Relaxed surfaces of TaNiTe2 (Pmna)

Miller indices refer to the conventional cell with roughly a = 7.9 Å, b = 7.4 Å, c = 6.2 Å. A slab's termination, or an adsorbate's site, needn't be the most stable one. Unless it was free, the lattice is the bulk crystal's, which may come from another functional.

A (010) slab (8 Ni, 8 Ta and 16 Te atoms), relaxed in r2SCAN:
32
Lattice="6.2827 0 0 0 7.9217 0 0 0 27.1683" pbc="T T F"
Te 4.712 1.98 7.465
Te 4.712 5.941 7.465
Te 1.586 0 8.136
Te 1.556 3.961 8.136
Ni 5.388 0 8.93
Ni 4.036 3.961 8.93
Ta 3.141 1.629 9.781
Ta 0 2.332 9.781
Ta 0 5.59 9.781
Ta 3.141 6.293 9.781
Ni 0.903 0 10.631
Ni 2.238 3.961 10.631
Te 4.704 0 11.412
Te 4.72 3.961 11.412
Te 1.571 1.98 12.099
Te 1.571 5.941 12.099
Te 4.712 1.98 15.07
Te 4.712 5.941 15.07
Te 1.579 0 15.757
Te 1.562 3.961 15.757
Ni 5.38 0 16.537
Ni 4.044 3.961 16.537
Ta 3.142 1.629 17.387
Ta 0 2.332 17.387
Ta 0 5.59 17.387
Ta 3.142 6.293 17.387
Ni 0.895 0 18.238
Ni 2.247 3.961 18.238
Te 4.697 0 19.032
Te 4.727 3.961 19.032
Te 1.571 1.98 19.704
Te 1.571 5.941 19.704

A (112) slab (16 Ni, 16 Ta and 32 Te atoms), relaxed in r2SCAN:
64
Lattice="10.9966 0 0 -0.4166 12.6579 0 0 0 25.5124" pbc="T T F"
Te 0.738 5.296 6.268
Te 7.553 11.083 7.074
Te 6.319 3.174 7.911
Ta 0.707 6.93 8.289
Te 2.541 8.866 8.311
Ta 7.011 0.528 8.449
Ni 1.851 4.558 8.383
Te 2.285 2.132 8.54
Ni 4.651 1.592 8.811
Te 9.311 8.084 8.907
Ni 0.244 9.574 9.115
Ni 2.99 6.547 9.327
Te 9.424 1.15 9.546
Ta 4.062 4.11 9.519
Ta 8.944 11.031 9.451
Te 5.439 6.496 9.716
Te 4.73 12.222 10.102
Te 1.127 5.341 10.62
Ta 6.485 2.276 10.692
Te 0.726 11.403 10.705
Ta 1.198 8.208 10.971
Ni 7.123 12.562 11.031
Te 8.319 4.312 11.206
Ni 9.935 9.421 11.222
Te 7.499 10.096 11.529
Ni 5.852 4.902 11.662
Ni 8.792 1.866 11.878
Te 4.11 2.955 12.025
Ta 3.531 6.057 11.975
Te 3.643 8.869 12.138
Ta 9.42 12.123 12.219
Te 0.256 1.927 12.609
Te 10.324 7.612 12.903
Ta 0.744 10.075 13.294
Te 6.937 0.671 13.375
Ta 7.049 3.482 13.537
Te 6.47 6.584 13.487
Ni 1.788 7.674 13.634
Ni 4.728 4.638 13.851
Te 2.664 12.102 13.983
Ni 0.645 0.119 14.29
Te 2.26 5.228 14.306
Ta 9.382 1.332 14.542
Ni 3.04 9.636 14.482
Ta 4.095 7.264 14.821
Te 9.437 10.794 14.807
Te 9.453 4.199 14.893
Te 5.433 9.975 15.41
Te 5.141 3.043 15.796
Ta 6.518 5.43 15.993
Te 1.156 8.39 15.966
Ta 1.219 11.167 16.061
Ni 7.59 2.993 16.185
Ni 9.919 12.623 16.397
Te 1.269 1.456 16.606
Ni 5.929 7.948 16.702
Te 8.295 7.408 16.973
Ni 8.729 4.982 17.129
Ta 3.569 9.011 17.063
Te 8.039 0.673 17.201
Ta 9.873 2.61 17.223
Te 4.261 6.365 17.602
Te 2.611 11.114 18.439
Te 9.842 4.244 19.244

A (311) slab (20 Ni, 20 Ta and 40 Te atoms), relaxed in r2SCAN:
80
Lattice="9.8815 0 0 2.1022 16.5648 0 0 0 26.3368" pbc="T T F"
Te 1.808 1.737 7.068
Te 3.706 5.323 7.427
Te 8.57 5.307 7.771
Te 10.158 8.853 8.154
Ni 7.88 9.773 8.17
Te 5.769 8.476 8.409
Ta 6.154 5.795 8.566
Ni 0.666 0.157 8.68
Ni 3.031 0.305 8.682
Ta 2.36 14.324 8.678
Ta 3.457 2.994 8.828
Te 2.799 11.66 8.83
Te 7.262 12.019 8.934
Ta 9.903 11.377 9.108
Ni 8.144 7.509 9.156
Te 9.694 14.476 9.558
Te 4.95 1.124 10.048
Te 4.652 14.817 9.993
Te 9.032 1.444 10.124
Ni 3.893 5.297 10.12
Ta 8.092 9.632 10.558
Ta 1.921 1.265 10.659
Te 1.661 4.135 10.683
Ni 11.28 12.754 10.849
Te 6.213 4.478 10.948
Ta 6.002 7.304 10.958
Ni 8.763 12.528 11.055
Ta 2.085 15.406 11.124
Te 3.203 7.524 11.241
Ni 3.97 3.125 11.36
Te 8.79 7.146 11.584
Te 5.789 10.241 12.002
Te 10.331 10.64 11.979
Ni 9.765 1.079 12.546
Te 7.249 13.791 12.587
Ta 4.012 5.35 12.836
Te 2.934 13.255 12.817
Ni 7.218 8.45 13.143
Ta 10.067 13.553 13.067
Te 9.713 16.322 13.104
Te 2.271 0.242 13.233
Ni 4.766 8.115 13.194
Ta 1.917 3.012 13.27
Te 9.05 3.31 13.519
Ta 7.971 11.215 13.501
Te 4.735 2.773 13.75
Ni 2.219 15.486 13.791
Te 6.195 6.324 14.335
Te 1.652 5.925 14.358
Te 3.194 9.419 14.753
Ni 8.014 13.44 14.977
Te 8.781 9.04 15.096
Ta 9.899 1.159 15.213
Ni 3.221 4.037 15.281
Ta 5.981 9.26 15.379
Te 5.77 12.087 15.389
Ni 0.704 3.811 15.488
Te 10.322 12.43 15.654
Ta 10.062 15.3 15.677
Ta 3.891 6.932 15.779
Ni 8.091 11.268 16.216
Te 2.951 15.121 16.213
Te 7.332 1.747 16.344
Te 7.034 15.44 16.289
Te 2.289 2.089 16.778
Ta 2.08 5.188 17.229
Ni 3.839 9.056 17.18
Te 4.721 4.545 17.403
Te 9.185 4.905 17.506
Ta 8.526 13.571 17.509
Ta 9.624 2.241 17.659
Ni 8.953 16.26 17.655
Ni 11.318 16.408 17.657
Ta 5.829 10.77 17.771
Te 6.214 8.089 17.928
Ni 4.104 6.792 18.167
Te 1.825 7.712 18.182
Te 3.414 11.258 18.566
Te 8.277 11.242 18.909
Te 10.175 14.828 19.269

A (122) slab (20 Ni, 20 Ta and 40 Te atoms), relaxed in r2SCAN:
80
Lattice="9.8815 0 0 3.9945 16.5689 0 0 0 26.1401" pbc="T T F"
Te 7.832 12.169 6.621
Te 5.14 5.48 7.015
Te 2.04 1.495 7.318
Te 3.423 11.753 7.494
Ta 3.636 3.606 8.196
Ta 5.957 11.329 8.213
Ni 7.196 13.639 8.536
Te 1.547 5.273 8.637
Ni 3.876 9.509 8.575
Te 13.232 15.526 8.656
Ni 3.98 1.078 8.777
Ni 4.752 13.497 8.839
Te 6.149 8.73 9.014
Ta 3.829 6.803 9.074
Te 8.846 15.388 9.061
Ta 6.053 15.824 9.134
Te 11.6 8.933 9.633
Te 9.113 2.639 9.91
Ta 1.957 2.195 10.166
Te 4.99 2.7 10.328
Ta 3.897 11.174 10.437
Ni 3.183 4.517 10.65
Te 6.343 12.678 10.671
Ni 9.772 0.291 10.76
Ni 10.604 4.469 10.906
Ni 4.123 8.647 10.886
Te 11.585 12.821 10.903
Te 9.06 6.491 11.103
Ta 4.05 14.281 11.306
Ta 1.979 6.734 11.408
Te 4.823 6.279 11.518
Te 6.269 16.515 11.785
Te 11.584 16.534 12.087
Te 9.102 10.264 12.176
Ta 11.906 9.866 12.365
Ta 9.798 2.169 12.604
Te 4.827 10.099 12.801
Te 2.24 3.748 12.873
Ni 9.806 7.977 13.02
Ni 3.223 12.113 12.984
Ni 4.07 16.167 13.12
Ni 10.653 12.03 13.156
Te 7.641 3.827 13.267
Te 9.049 14.045 13.339
Ta 9.965 5.406 13.536
Ta 11.852 14.278 13.775
Te 4.774 13.879 13.964
Te 2.292 7.61 14.053
Te 7.607 7.629 14.355
Te 5.059 1.296 14.622
Ta 7.902 0.841 14.732
Ta 9.826 9.862 14.834
Te 0.821 1.084 15.037
Ni 9.159 3.106 15.234
Te 12.172 11.322 15.237
Ni 9.753 15.497 15.255
Ni 9.991 7.283 15.38
Ni 6.698 3.058 15.49
Te 7.533 11.466 15.469
Ta 9.979 12.97 15.703
Te 4.891 4.874 15.812
Ta 7.924 5.379 15.974
Te 10.65 4.936 16.23
Te 12.158 15.211 16.508
Ta 7.823 8.319 17.006
Ta 6.052 0.772 17.066
Te 5.03 8.755 17.079
Te 7.727 15.414 17.126
Ni 9.124 10.646 17.301
Ni 5.902 6.497 17.363
Te 8.334 2.302 17.503
Te 10.526 8.617 17.484
Ni 6.68 10.505 17.604
Ni 10 14.634 17.565
Ta 6.245 3.968 17.944
Ta 7.919 12.815 17.928
Te 10.453 12.391 18.646
Te 7.841 6.08 18.822
Te 4.742 2.094 19.125
Te 6.044 11.975 19.519

A (121) slab (16 Ni, 16 Ta and 32 Te atoms), relaxed in r2SCAN:
64
Lattice="10.1107 0 0 2.3026 12.4537 0 0 0 28.0426" pbc="T T F"
Te 2.167 8.28 7.569
Te 8.774 9.895 7.561
Te 6.657 6.355 7.827
Ni 6.827 8.707 8.652
Ta 4.513 7.739 8.825
Ta 9.14 7.568 8.984
Te 5.181 10.568 8.974
Te 11.817 11.923 9.134
Ni 10.637 9.635 9.233
Te 10.248 5.285 9.737
Ni 1.562 7.449 9.869
Ta 2.827 9.659 10.321
Te 6.035 0.069 10.435
Ta 8.071 9.745 10.532
Te 2.524 1.442 10.67
Ni 5.581 8.802 10.798
Te 3.729 6.995 11.249
Ni 2.857 12.412 11.381
Ta 10.573 11.286 11.57
Te 10.304 8.509 11.667
Ta 5.54 11.409 11.726
Te 9.14 1.978 11.953
Te 5.669 3.403 12.197
Ni 4.519 1.133 12.277
Ni 7.907 11.424 12.778
Te 6.859 9.062 12.903
Te 3.283 10.443 13.005
Ta 1.79 1.135 13.364
Ta 6.892 1.187 13.412
Te 2.168 3.918 13.485
Ni 9.556 0.009 13.588
Te 8.738 5.275 13.7
Te 9.882 11.07 14.343
Ni 6.761 3.883 14.454
Ta 9.425 2.704 14.631
Te 6.341 12.427 14.558
Ta 4.417 2.757 14.679
Te 5.226 5.902 15.038
Te 1.65 7.283 15.139
Ni 10.713 4.921 15.265
Te 0.537 0.488 15.846
Ni 1.687 2.758 15.766
Te 7.178 1.914 16.089
Ta 2.969 4.936 16.317
Te 8.316 7.836 16.375
Ta 8.047 5.059 16.472
Ni 5.653 3.933 16.661
Te 4.78 9.35 16.793
Ni 2.929 7.543 17.245
Te 3.683 2.45 17.372
Ta 10.549 6.6 17.511
Te 10.282 3.822 17.608
Ta 5.682 6.686 17.722
Ni 6.947 8.896 18.174
Te 8.372 11.06 18.305
Ni 7.983 6.711 18.81
Te 6.803 4.422 18.909
Te 3.328 5.778 19.068
Ta 9.48 8.777 19.059
Ta 3.996 8.606 19.218
Ni 1.682 7.638 19.39
Te 1.853 9.99 20.216
Te 9.846 6.45 20.482
Te 6.342 8.065 20.473
